Relaxed structures from a DFT study of an O vacancy near the interface of amorphous Al2O3 on bixbyite In2O3(001)

They can include metastable forms and reference structures, such as a clean host or a free molecule. Learned potentials proposed many of the starting structures, and made any amorphous part.

A reaction's end (Al44HIn48O137, charge +1), relaxed in r2SCAN:
230
Lattice="10.1571 0 0 0 10.1571 0 0 0 26.5713" pbc="T T T"
O 9.582 3.241 0.011
O 6.506 4.048 0.088
O 1.987 4.534 0.303
O 3.875 9.467 0.337
In 2.671 7.768 0.957
In 7.865 2.698 1.134
In 0.094 4.954 1.123
In 0.218 9.832 1.085
In 5.281 0.569 1.249
In 7.625 7.757 1.172
In 2.709 2.785 1.255
In 5.357 5.439 1.27
O 9.307 1.245 2.084
O 1.202 6.448 2.146
O 6.313 9.101 2.125
O 4.215 4.03 2.226
O 4.011 6.793 2.329
O 1.728 9.172 2.414
O 3.663 1.335 2.545
O 8.73 4.136 2.492
O 6.799 6.341 2.527
O 9.084 8.668 2.481
O 6.501 1.741 2.61
O 1.362 3.641 2.683
In 7.825 0.126 3.335
In 2.663 5.25 3.326
In 9.973 2.675 3.698
In 0.487 7.764 3.67
In 5.519 7.765 3.678
In 4.92 2.677 3.774
In 2.665 0.155 4.004
In 7.791 5.227 4.079
O 1.349 1.704 4.832
O 6.445 3.677 4.828
O 9.106 6.811 4.804
O 4.001 8.724 4.758
O 8.742 1.272 4.868
O 3.658 4.138 4.903
O 1.732 6.357 4.885
O 6.788 9.191 4.851
O 6.316 6.439 5.236
O 1.252 9.112 5.215
O 4.098 1.335 5.277
O 9.209 4.032 5.267
In 0.155 0.496 6.232
In 2.684 2.706 6.232
In 7.777 2.697 6.241
In 5.219 4.901 6.248
In 0.158 5.586 6.233
In 2.673 7.777 6.227
In 7.754 7.78 6.217
In 5.227 9.966 6.216
O 6.337 1.363 7.179
O 1.268 4.048 7.21
O 4.099 6.441 7.2
O 9.184 9.118 7.177
O 3.641 9.209 7.545
O 1.718 1.281 7.583
O 9.117 1.726 7.643
O 6.798 4.128 7.559
O 8.73 6.36 7.553
O 6.41 8.75 7.623
O 4.024 3.663 7.672
O 1.338 6.817 7.653
In 7.753 0.165 8.405
In 2.683 5.242 8.44
In 0.499 2.702 8.768
In 5.569 2.704 8.777
In 4.863 7.795 8.756
In 9.949 7.785 8.765
In 2.676 0.167 9.11
In 7.768 5.249 9.094
O 6.417 6.828 9.835
O 6.791 1.282 9.936
O 4.012 1.737 9.93
O 9.116 3.668 9.865
O 1.327 8.759 9.89
O 8.722 9.215 9.939
O 1.714 4.127 9.99
O 3.634 6.382 9.966
O 6.364 4.066 10.305
O 9.194 6.437 10.332
O 4.085 9.152 10.318
O 1.247 1.363 10.361
In 5.194 0.533 11.317
In 2.674 2.681 11.348
In 7.787 2.713 11.27
In 0.141 4.883 11.302
In 5.248 5.609 11.277
In 2.677 7.82 11.298
In 7.729 7.793 11.278
In 0.117 9.992 11.308
O 4.133 4.039 12.179
O 6.281 9.134 12.224
O 1.234 6.43 12.338
O 9.179 1.371 12.376
O 6.422 1.817 12.618
O 8.758 4.119 12.635
O 6.801 6.366 12.603
O 4.022 6.879 12.683
O 9.094 8.763 12.654
O 1.675 9.186 12.669
O 3.618 1.312 12.847
O 1.369 3.653 12.773
In 7.669 0.138 13.418
In 2.734 5.279 13.387
In 4.925 2.756 13.828
In 0.405 7.731 13.808
In 9.986 2.728 13.91
In 5.511 7.756 13.91
In 7.877 5.316 14.142
In 2.556 0.068 14.272
O 3.906 4.342 14.837
O 8.928 6.975 14.893
O 6.966 8.976 14.873
O 4.153 9.047 14.993
O 1.06 1.415 15.089
O 6.714 3.582 15.053
O 8.676 1.124 15.203
O 5.801 1.267 15.17
O 2.069 6.273 15.246
O 9.34 4.161 15.336
O 6.134 6.188 15.259
O 1.116 8.902 15.463
Al 7.253 2.016 15.771
Al 7.978 8.071 15.923
Al 4.782 0.162 16.045
Al 10.12 0.165 16.087
Al 5.95 4.735 16.183
O 3.348 1.176 16.266
Al 3.06 4.967 16.291
O 1.616 3.888 16.465
Al 1.904 2.075 16.718
Al 0.049 4.782 16.713
Al 1.697 7.343 16.664
O 9.118 9.043 16.913
O 4.617 4.073 17.138
O 0.15 6.495 17.245
O 7.385 4.862 17.364
O 7.042 7.634 17.351
O 0.603 1.065 17.529
O 7.296 2.067 17.549
O 5.638 9.952 17.513
O 3.027 6.245 17.578
O 1.407 8.51 18.05
O 9.687 3.914 18.288
Al 9.811 8.059 18.329
Al 7.917 3.502 18.4
Al 7.44 6.295 18.36
O 2.424 2.716 18.475
Al 4.141 3.174 18.543
Al 5.841 8.4 18.472
Al 6.537 0.818 18.686
O 4.152 8.214 18.931
Al 0.692 0.619 19.25
O 5.929 6.468 19.202
Al 0.983 3.475 19.285
Al 3.787 6.415 19.284
O 5.02 1.794 19.375
O 8.748 6.884 19.435
Al 2.539 8.679 19.369
O 6.802 9.394 19.584
O 9.688 9.444 19.621
O 6.804 3.883 19.734
O 4.17 4.562 19.671
O 2.373 0.223 19.805
O 7.704 1.419 20.055
O 0.217 2.103 20.141
O 2.229 7.153 20.195
O 1.699 4.627 20.354
Al 5.829 5.313 20.625
Al 3.866 0.995 20.748
Al 8.208 9.772 20.669
Al 6.44 2.486 20.87
Al 3.279 3.928 21.143
O 4.475 6.444 21.15
Al 8.54 6.726 21.249
Al 9.203 2.227 21.533
Al 1.671 6.105 21.551
O 5.49 1.208 21.745
O 7.265 5.597 21.705
O 5.164 3.848 21.761
O 7.856 8.309 21.8
O 3.716 9.488 21.779
O 9.127 0.504 22.031
O 10.051 6.097 21.981
O 7.685 2.948 22.078
Al 4.01 7.732 22.216
O 0.068 3.345 22.525
O 2.5 4.577 22.637
H 5.073 3.665 22.719
O 2.404 7.284 22.809
Al 1.733 2.841 22.897
O 1.472 0.994 22.961
Al 7.147 4.276 23.147
Al 2.935 0.03 23.19
Al 10.139 0.074 23.412
Al 10.034 4.956 23.412
Al 6.941 8.277 23.373
Al 5.728 1.161 23.486
O 5.218 7.738 23.541
O 0.114 8.569 23.947
O 6.906 10.019 23.985
O 4.103 0.943 24.132
O 6.096 2.781 24.081
O 6.178 5.382 24.138
O 8.518 4.694 24.217
O 7.963 7.367 24.455
Al 1.772 7.688 24.502
O 1.598 3.203 24.637
O 0.899 5.892 24.556
O 2.514 9.336 24.62
O 9.48 1.064 24.789
Al 4.855 6.348 24.873
Al 2.352 4.91 25.207
O 4.128 4.577 25.25
Al 7.496 5.8 25.323
Al 7.925 0.35 25.394
O 3.148 6.794 25.435
Al 9.464 7.782 25.411
Al 0.447 2.255 25.608
Al 5.275 3.261 25.585
Al 3.221 0.463 25.751
O 6.032 6.714 26.278
O 0.893 8.088 26.319
O 8.611 9.155 26.32
O 4.219 2.015 26.433
O 1.596 1.17 26.517
O 6.913 1.222 26.47
O 8.81 6.349 26.566

A reaction's end (Al44HIn48O137, charge +1), relaxed in HSE06:
230
Lattice="10.1571 0 0 0 10.1571 0 0 0 26.5713" pbc="T T T"
O 9.52 3.195 0.059
O 6.456 3.945 0.209
O 1.933 4.541 0.297
O 3.828 9.412 0.335
In 2.612 7.737 0.98
In 0.055 4.924 1.118
In 0.177 9.811 1.127
In 7.823 2.652 1.192
In 2.696 2.789 1.246
In 5.308 5.391 1.243
In 7.593 7.713 1.17
In 5.237 0.514 1.268
O 9.275 1.214 2.131
O 6.287 9.056 2.132
O 1.149 6.419 2.165
O 4.17 4.008 2.257
O 3.97 6.756 2.307
O 1.686 9.137 2.43
O 8.719 4.115 2.519
O 6.753 6.303 2.523
O 9.048 8.633 2.489
O 3.629 1.31 2.55
O 6.455 1.68 2.648
O 1.344 3.608 2.685
In 2.626 5.219 3.331
In 7.795 0.096 3.355
In 9.959 2.658 3.714
In 0.457 7.737 3.686
In 5.494 7.729 3.672
In 4.89 2.655 3.781
In 2.644 0.136 4.01
In 7.766 5.207 4.08
O 1.334 1.686 4.849
O 6.422 3.657 4.837
O 9.084 6.787 4.819
O 3.987 8.702 4.753
O 8.727 1.253 4.884
O 3.638 4.12 4.921
O 1.713 6.339 4.892
O 6.765 9.161 4.86
O 6.302 6.42 5.24
O 1.24 9.095 5.22
O 4.079 1.313 5.284
O 9.19 4.019 5.28
In 0.143 0.484 6.238
In 2.675 2.692 6.241
In 7.764 2.683 6.244
In 5.205 4.883 6.249
In 0.145 5.569 6.241
In 2.664 7.761 6.224
In 7.739 7.763 6.222
In 5.218 9.953 6.214
O 6.329 1.35 7.186
O 1.265 4.04 7.222
O 4.09 6.428 7.205
O 9.171 9.109 7.178
O 3.637 9.193 7.544
O 1.71 1.273 7.593
O 6.792 4.119 7.566
O 8.728 6.357 7.563
O 6.403 8.745 7.625
O 9.113 1.719 7.65
O 4.02 3.655 7.682
O 1.331 6.805 7.653
In 7.748 0.161 8.401
In 2.683 5.239 8.442
In 0.497 2.699 8.769
In 5.577 2.707 8.78
In 4.861 7.788 8.75
In 9.951 7.785 8.76
In 2.685 0.167 9.106
In 7.771 5.247 9.095
O 6.419 6.829 9.837
O 6.803 1.294 9.935
O 4.024 1.736 9.938
O 9.128 3.676 9.876
O 1.333 8.764 9.886
O 8.729 9.217 9.93
O 1.716 4.131 9.993
O 3.641 6.386 9.969
O 6.378 4.073 10.312
O 9.2 6.44 10.332
O 4.094 9.16 10.312
O 1.265 1.372 10.358
In 5.212 0.54 11.307
In 2.689 2.695 11.342
In 7.804 2.727 11.273
In 0.158 4.896 11.301
In 5.265 5.623 11.279
In 2.692 7.83 11.291
In 7.735 7.8 11.267
In 0.126 10.008 11.286
O 4.146 4.058 12.175
O 6.302 9.153 12.217
O 1.256 6.441 12.347
O 9.2 1.388 12.373
O 6.44 1.825 12.613
O 6.82 6.38 12.605
O 9.104 8.784 12.626
O 1.691 9.207 12.649
O 8.791 4.132 12.651
O 4.043 6.899 12.685
O 1.396 3.669 12.774
O 3.639 1.338 12.852
In 7.695 0.153 13.402
In 2.764 5.292 13.388
In 4.956 2.776 13.813
In 0.405 7.767 13.767
In 10.021 2.746 13.915
In 5.534 7.775 13.908
In 7.916 5.334 14.148
In 2.572 0.086 14.251
O 3.973 4.368 14.828
O 8.959 6.995 14.879
O 6.995 8.991 14.853
O 6.769 3.612 15.047
O 4.183 9.113 14.986
O 1.099 1.43 15.097
O 8.712 1.14 15.184
O 5.831 1.323 15.179
O 2.131 6.273 15.243
O 6.178 6.209 15.261
O 9.4 4.167 15.371
O 1.129 8.912 15.417
Al 7.303 2.047 15.761
Al 7.997 8.083 15.907
Al 4.798 0.231 16.044
Al 0.003 0.189 16.084
Al 5.996 4.749 16.182
O 3.378 1.228 16.322
Al 3.126 4.982 16.283
O 1.689 3.907 16.462
Al 1.722 7.357 16.617
Al 0.131 4.8 16.735
Al 1.931 2.114 16.75
O 9.139 9.063 16.892
O 4.663 4.089 17.151
O 0.206 6.522 17.238
O 7.038 7.659 17.335
O 7.455 4.904 17.356
O 0.634 1.099 17.538
O 7.4 2.109 17.535
O 5.678 10.029 17.502
O 3.088 6.271 17.561
O 1.453 8.561 17.96
Al 9.855 8.12 18.301
Al 8.05 3.544 18.373
O 9.822 3.992 18.367
Al 7.447 6.332 18.358
Al 5.896 8.493 18.431
O 2.443 2.793 18.545
Al 4.169 3.195 18.573
Al 6.609 0.892 18.678
O 4.234 8.232 18.944
Al 3.873 6.41 19.228
O 5.936 6.476 19.235
Al 2.599 8.725 19.248
Al 0.766 0.699 19.268
O 5.068 1.81 19.369
O 8.76 6.97 19.398
Al 1.112 3.584 19.457
O 6.866 9.448 19.542
O 9.764 9.502 19.61
O 2.468 0.24 19.747
O 6.955 3.896 19.692
O 4.228 4.574 19.665
O 7.757 1.45 20.059
O 2.242 7.228 20.075
O 0.316 2.168 20.207
O 1.852 4.706 20.638
Al 5.964 5.227 20.564
Al 4.03 0.872 20.695
Al 8.258 9.851 20.653
Al 6.495 2.544 20.904
O 4.353 6.256 21.24
Al 8.482 6.83 21.207
H 3.193 2.193 21.341
Al 3.677 4.44 21.445
Al 1.524 6.337 21.39
Al 9.277 2.269 21.589
O 5.558 1.181 21.731
O 5.431 3.894 21.735
O 7.263 5.703 21.671
O 7.843 8.406 21.778
O 3.745 9.443 21.76
O 9.988 6.181 21.909
O 9.204 0.535 22.03
O 7.758 2.957 22.104
Al 3.993 7.685 22.229
O 0.163 3.412 22.552
O 2.348 7.248 22.726
O 1.524 1.018 22.947
O 2.893 4.184 22.978
Al 1.764 2.842 23.07
Al 6.898 4.2 23.109
Al 2.965 0.014 23.166
Al 9.921 5.004 23.348
Al 6.917 8.326 23.346
Al 0.018 0.081 23.427
Al 5.724 1.193 23.486
O 5.211 7.75 23.508
O 0.114 8.561 23.933
O 6.889 10.037 23.992
O 4.097 0.928 24.117
O 8.406 4.72 24.124
O 6.098 5.394 24.147
O 6.14 2.738 24.178
O 0.914 5.81 24.445
O 7.948 7.419 24.42
Al 1.742 7.639 24.479
O 2.506 9.3 24.569
O 9.469 1.036 24.796
O 1.573 3.098 24.785
Al 4.834 6.324 24.933
Al 2.37 4.828 25.175
Al 7.483 5.849 25.225
O 3.124 6.746 25.333
Al 7.899 0.342 25.407
Al 9.443 7.804 25.41
O 4.166 4.578 25.523
Al 0.392 2.195 25.695
Al 5.277 3.201 25.653
Al 3.184 0.417 25.752
O 6.043 6.704 26.287
O 0.898 8.024 26.279
O 8.617 9.153 26.338
O 4.171 1.944 26.444
O 6.892 1.154 26.53
O 8.788 6.35 26.515
O 1.539 1.085 26.568

A reaction's end (Al44HIn48O137, charge +1), relaxed in HSE06:
230
Lattice="10.1571 0 0 0 10.1571 0 0 0 26.5713" pbc="T T T"
O 9.565 3.184 0.07
O 6.51 3.966 0.212
O 1.97 4.565 0.325
O 3.86 9.409 0.306
In 2.647 7.736 0.977
In 0.083 4.918 1.131
In 0.22 9.814 1.135
In 7.858 2.651 1.197
In 2.729 2.783 1.23
In 7.627 7.707 1.189
In 5.258 0.511 1.259
In 5.33 5.39 1.25
O 9.305 1.21 2.137
O 6.308 9.054 2.135
O 1.17 6.421 2.174
O 4.197 4.002 2.258
O 3.992 6.755 2.312
O 1.721 9.131 2.433
O 3.654 1.304 2.543
O 8.745 4.11 2.528
O 6.776 6.301 2.537
O 9.076 8.636 2.506
O 6.479 1.679 2.649
O 1.373 3.595 2.684
In 2.645 5.214 3.326
In 7.815 0.095 3.356
In 9.982 2.655 3.716
In 0.478 7.733 3.691
In 5.513 7.728 3.674
In 4.911 2.65 3.778
In 2.665 0.135 4.009
In 7.784 5.202 4.087
O 6.438 3.655 4.84
O 9.101 6.782 4.824
O 4.004 8.698 4.757
O 8.744 1.251 4.886
O 1.352 1.68 4.851
O 3.654 4.115 4.92
O 1.732 6.331 4.896
O 6.781 9.159 4.861
O 6.315 6.417 5.246
O 1.257 9.093 5.221
O 4.094 1.311 5.282
O 9.207 4.013 5.286
In 0.156 0.479 6.237
In 2.688 2.69 6.238
In 7.777 2.679 6.243
In 5.216 4.881 6.247
In 0.158 5.566 6.242
In 2.677 7.757 6.225
In 7.751 7.76 6.221
In 5.23 9.948 6.211
O 6.338 1.347 7.182
O 1.277 4.037 7.225
O 4.1 6.424 7.208
O 9.181 9.106 7.175
O 3.646 9.192 7.545
O 1.719 1.273 7.592
O 6.799 4.114 7.567
O 8.736 6.353 7.563
O 6.411 8.742 7.625
O 9.122 1.713 7.651
O 4.027 3.653 7.682
O 1.341 6.802 7.656
In 7.755 0.157 8.396
In 2.69 5.235 8.442
In 4.865 7.787 8.748
In 0.503 2.697 8.767
In 5.581 2.701 8.774
In 9.955 7.78 8.756
In 2.688 0.168 9.104
In 7.773 5.243 9.093
O 6.419 6.822 9.828
O 6.804 1.29 9.928
O 4.024 1.742 9.943
O 9.131 3.676 9.868
O 1.332 8.765 9.88
O 8.73 9.211 9.924
O 1.721 4.129 10.002
O 3.642 6.382 9.971
O 6.372 4.067 10.313
O 9.201 6.438 10.331
O 4.089 9.158 10.31
O 1.268 1.372 10.357
In 5.211 0.539 11.298
In 7.806 2.721 11.262
In 0.162 4.896 11.299
In 5.259 5.619 11.273
In 2.682 7.83 11.285
In 7.733 7.792 11.258
In 0.124 10.004 11.278
In 2.682 2.693 11.352
O 4.135 4.065 12.206
O 6.298 9.147 12.195
O 1.251 6.442 12.342
O 9.199 1.385 12.353
O 6.439 1.815 12.603
O 8.797 4.126 12.635
O 6.804 6.37 12.592
O 9.094 8.786 12.617
O 1.679 9.204 12.648
O 4.028 6.903 12.68
O 1.41 3.676 12.8
O 3.628 1.347 12.858
In 7.691 0.147 13.388
In 2.762 5.31 13.409
In 4.957 2.787 13.79
In 0.383 7.76 13.762
In 10.013 2.733 13.9
In 5.516 7.793 13.88
In 7.914 5.324 14.132
In 2.554 0.079 14.256
O 8.923 6.994 14.842
O 6.947 9.016 14.84
O 4.101 4.504 14.873
O 6.734 3.644 14.989
O 4.173 9.118 14.97
O 8.664 1.151 15.147
O 1.059 1.394 15.079
O 5.779 1.373 15.194
O 2.065 6.235 15.245
O 6.24 6.302 15.284
O 9.367 4.13 15.36
O 1.113 8.886 15.421
Al 7.276 2.087 15.737
Al 7.88 8.015 15.879
Al 4.778 0.236 16.038
Al 10.089 0.16 16.036
Al 5.871 4.777 16.081
O 3.315 1.173 16.328
Al 3.096 4.971 16.304
O 1.681 3.869 16.423
Al 1.644 7.347 16.613
Al 0.119 4.777 16.701
Al 1.883 2.078 16.763
O 9.069 9.026 16.812
O 4.622 4.079 17.169
O 0.132 6.494 17.198
O 7.372 4.931 17.3
O 6.984 7.713 17.397
O 0.502 1.106 17.496
O 7.389 2.151 17.506
O 5.665 10.079 17.501
O 3.03 6.269 17.553
O 1.317 8.514 17.986
Al 8.034 3.606 18.316
O 9.822 3.984 18.322
Al 9.708 8.074 18.251
Al 7.328 6.316 18.359
O 2.426 2.754 18.535
Al 5.806 8.552 18.468
Al 4.151 3.198 18.61
Al 6.599 0.939 18.668
O 4.112 8.288 18.879
Al 0.346 0.698 19.199
Al 3.837 6.427 19.206
O 5.83 6.527 19.252
Al 2.467 8.682 19.264
O 5.181 1.913 19.434
Al 1.1 3.569 19.446
O 8.678 6.911 19.389
O 9.461 9.468 19.526
O 6.665 9.527 19.649
O 7.02 4.026 19.683
O 4.202 4.596 19.672
O 1.908 0.088 19.845
O 7.792 1.487 19.99
O 2.237 7.161 20.071
O 0.241 2.193 20.188
H 2.364 0.744 20.447
Al 5.942 5.284 20.601
O 1.837 4.662 20.655
Al 8.105 9.883 20.709
Al 6.635 2.64 20.867
Al 4.376 1.051 20.971
Al 8.473 6.832 21.208
O 4.366 6.231 21.303
Al 1.53 6.299 21.407
Al 3.7 4.434 21.451
Al 9.353 2.298 21.655
O 5.473 3.88 21.718
O 7.23 5.754 21.723
O 3.872 9.391 21.735
O 5.906 1.194 21.826
O 7.822 8.406 21.804
O 9.983 6.176 21.913
O 9.186 0.55 22.035
O 7.864 3.069 22.071
Al 4.027 7.668 22.279
O 0.231 3.421 22.606
O 2.358 7.236 22.72
O 1.504 1.028 22.975
O 2.951 4.168 22.986
Al 3.02 0.089 23.062
Al 1.829 2.833 23.104
Al 6.945 4.232 23.119
Al 0.021 0.073 23.431
Al 9.949 5.013 23.37
Al 6.943 8.292 23.394
Al 5.843 1.189 23.58
O 5.239 7.72 23.572
O 0.132 8.558 23.94
O 4.177 0.929 24.095
O 6.945 9.993 24.067
O 6.225 2.759 24.207
O 8.442 4.719 24.151
O 6.128 5.375 24.193
O 0.942 5.82 24.46
O 7.989 7.389 24.453
Al 1.784 7.674 24.463
O 2.567 9.325 24.477
O 9.496 1.03 24.815
O 1.638 3.104 24.821
Al 4.873 6.345 24.951
Al 2.401 4.854 25.206
Al 7.516 5.823 25.272
O 3.152 6.758 25.334
Al 9.492 7.778 25.424
Al 7.959 0.314 25.458
O 4.197 4.599 25.562
Al 3.23 0.404 25.703
Al 0.435 2.189 25.695
Al 5.321 3.232 25.656
O 6.081 6.712 26.315
O 0.955 8.042 26.268
O 4.218 1.949 26.428
O 8.674 9.127 26.37
O 8.833 6.337 26.548
O 1.583 1.074 26.561
O 6.937 1.142 26.551
